Relaxed surfaces of FeNiSi (Pnma)

Miller indices refer to the conventional cell with roughly a = 5.6 Å, b = 3.6 Å, c = 7.0 Å. A slab's termination, or an adsorbate's site, needn't be the most stable one. Unless it was free, the lattice is the bulk crystal's, which may come from another functional.

A (210) slab (20 Fe, 20 Ni and 20 Si atoms), relaxed in r2SCAN:
60
Lattice="6.8712 0 0 0 9.0517 0 0 0 23.9804" pbc="T T F"
Si 5.997 1.945 7.004
Si 4.31 6.471 7.005
Fe 4.691 4.101 7.31
Fe 5.616 8.627 7.311
Ni 3.861 1.49 7.516
Ni 6.446 6.016 7.515
Ni 0.359 3.688 7.668
Ni 3.077 8.214 7.669
Si 2.53 3.274 7.936
Si 0.906 7.8 7.936
Fe 1.243 1.153 7.989
Fe 2.193 5.678 7.989
Si 4.262 0.145 9.292
Si 6.045 4.67 9.292
Fe 5.612 2.288 9.418
Fe 4.695 6.814 9.418
Ni 3.834 4.298 9.674
Ni 6.472 8.824 9.674
Ni 3.001 1.942 9.831
Ni 0.435 6.467 9.831
Fe 1.273 3.954 10.165
Fe 2.163 8.479 10.165
Si 0.843 1.562 10.34
Si 2.593 6.088 10.34
Si 4.272 2.949 11.448
Si 6.035 7.475 11.448
Fe 4.687 0.578 11.619
Fe 5.62 5.104 11.618
Ni 6.461 2.61 11.896
Ni 3.846 7.136 11.896
Ni 0.41 0.195 12.084
Ni 3.025 4.721 12.084
Fe 2.184 2.227 12.361
Fe 1.251 6.753 12.362
Si 0.836 4.382 12.532
Si 2.599 8.908 12.532
Si 6.029 1.244 13.64
Si 4.278 5.769 13.64
Fe 4.709 3.378 13.815
Fe 5.598 7.903 13.816
Ni 3.87 0.864 14.149
Ni 6.437 5.39 14.149
Ni 0.399 3.033 14.306
Ni 3.037 7.559 14.306
Fe 1.259 0.517 14.562
Fe 2.177 5.043 14.562
Si 2.61 2.66 14.688
Si 0.826 7.187 14.689
Fe 5.628 1.653 15.992
Si 5.965 4.057 16.044
Fe 4.679 6.179 15.992
Si 4.341 8.583 16.045
Ni 3.795 3.643 16.311
Ni 6.512 8.169 16.312
Ni 3.01 1.315 16.464
Ni 0.425 5.841 16.465
Fe 1.256 3.23 16.67
Fe 2.18 7.756 16.67
Si 0.874 0.86 16.976
Si 2.562 5.386 16.976

A (101) slab (12 Fe, 12 Ni and 12 Si atoms, net moment 0.1 μB), relaxed in r2SCAN:
36
Lattice="3.5632 0 0 0 8.8522 0 0 0 26.0905" pbc="T T F"
Si 0.891 0.654 7.038
Fe 2.672 2.363 7.332
Fe 0.891 7.08 7.605
Ni 2.672 5.168 7.84
Si 0.891 3.854 7.951
Ni 2.672 0.037 8.318
Ni 0.891 1.75 9.078
Si 2.672 6.865 9.323
Ni 0.891 5.516 9.591
Fe 2.672 3.519 9.887
Si 2.672 1.158 10.343
Fe 0.891 8.222 10.269
Si 0.891 4.187 11.397
Fe 2.672 5.978 11.52
Fe 0.891 1.833 11.837
Ni 2.672 8.655 12.152
Si 0.891 7.296 12.493
Ni 2.672 3.606 12.666
Ni 0.891 5.246 13.425
Si 2.672 1.557 13.597
Ni 0.891 0.197 13.939
Fe 2.672 7.019 14.254
Fe 0.891 2.874 14.57
Si 2.672 4.665 14.694
Si 0.891 7.695 15.747
Fe 2.672 0.63 15.822
Fe 0.891 5.334 16.204
Ni 2.672 3.336 16.499
Si 0.891 1.987 16.767
Ni 2.672 7.102 17.013
Ni 0.891 8.815 17.772
Si 2.672 4.998 18.139
Ni 0.891 3.684 18.25
Fe 2.672 1.772 18.485
Fe 0.891 6.49 18.758
Si 2.672 8.198 19.053

A (112) slab (20 Fe, 20 Ni and 20 Si atoms, net moment 3.2 μB), relaxed in r2SCAN:
60
Lattice="6.6215 0 0 -2.7865 9.1265 0 0 0 24.4382" pbc="T T F"
Si -0.304 6.89 7.056
Ni 1.198 8.578 7.119
Si 2.242 4.589 7.15
Fe 4.124 6.139 7.459
Ni 1.567 2.515 7.612
Fe 5.783 1.502 7.677
Ni 4.1 3.503 7.727
Fe -0.171 4.536 7.888
Si 3.428 1.367 7.99
Si 3.138 8.199 8.138
Fe -1.235 8.89 8.095
Ni 1.639 6.434 8.247
Ni -0.634 6.687 9.346
Si 0.268 2.647 9.405
Si 4.509 4.944 9.406
Fe 2.217 4.189 9.621
Fe 1.206 8.669 9.716
Ni 2.174 1.517 9.936
Ni 6.451 0.469 9.951
Fe 4.546 2.483 10.08
Fe 3.525 6.946 10.283
Si 1.247 6.203 10.488
Ni -0.235 4.482 10.595
Si -1.079 8.504 10.589
Si 4.972 0.653 11.649
Si 2.589 2.938 11.65
Ni 4.06 4.654 11.585
Fe 0.302 2.203 11.885
Fe -0.748 6.608 12.041
Ni 1.699 7.64 12.153
Ni -2.568 8.636 12.285
Fe 2.666 0.541 12.397
Fe 1.615 4.947 12.553
Si -0.672 4.212 12.789
Si 3.567 6.497 12.789
Ni 4.479 2.496 12.853
Ni 2.152 2.668 13.843
Si 0.21 7.773 13.849
Si 0.67 0.946 13.95
Fe 5.014 0.204 14.155
Fe 3.993 4.667 14.358
Ni -0.256 5.633 14.502
Ni 2.088 6.68 14.487
Fe -2.075 7.608 14.722
Fe -0.3 2.961 14.817
Si 4.03 2.206 15.032
Si 1.65 4.503 15.033
Ni 2.551 0.463 15.092
Ni 0.278 0.716 16.192
Fe 0.366 7.386 16.343
Si 2.615 8.078 16.3
Si -1.511 5.783 16.448
Fe 2.089 2.614 16.55
Ni 4.439 3.647 16.711
Ni 0.35 4.635 16.826
Fe 2.756 5.648 16.761
Fe 4.415 1.011 16.979
Si -0.324 2.561 17.288
Ni -2.068 7.699 17.319
Si 2.221 0.26 17.382

A (100) slab (8 Fe, 8 Ni and 8 Si atoms, net moment 1.3 μB), relaxed in r2SCAN:
24
Lattice="3.5632 0 0 0 6.8712 0 0 0 24.8654" pbc="T T F"
Fe 0.891 1.209 7.219
Ni 0.891 3.801 7.798
Si 2.672 2.508 7.897
Si 0.891 5.968 8.164
Ni 2.672 0.38 8.801
Fe 2.672 4.649 9.365
Fe 0.891 2.225 9.809
Ni 0.891 6.469 10.417
Si 2.672 0.861 11.025
Si 0.891 4.317 11.052
Ni 2.672 3.036 11.601
Fe 2.672 5.638 12.216
Fe 0.891 1.233 12.649
Ni 0.891 3.835 13.264
Si 2.672 2.555 13.813
Si 0.891 6.01 13.841
Ni 2.672 0.402 14.448
Fe 2.672 4.646 15.056
Fe 0.891 2.222 15.5
Ni 0.891 6.491 16.065
Si 2.672 0.903 16.702
Si 0.891 4.363 16.969
Ni 2.672 3.07 17.067
Fe 2.672 5.662 17.647
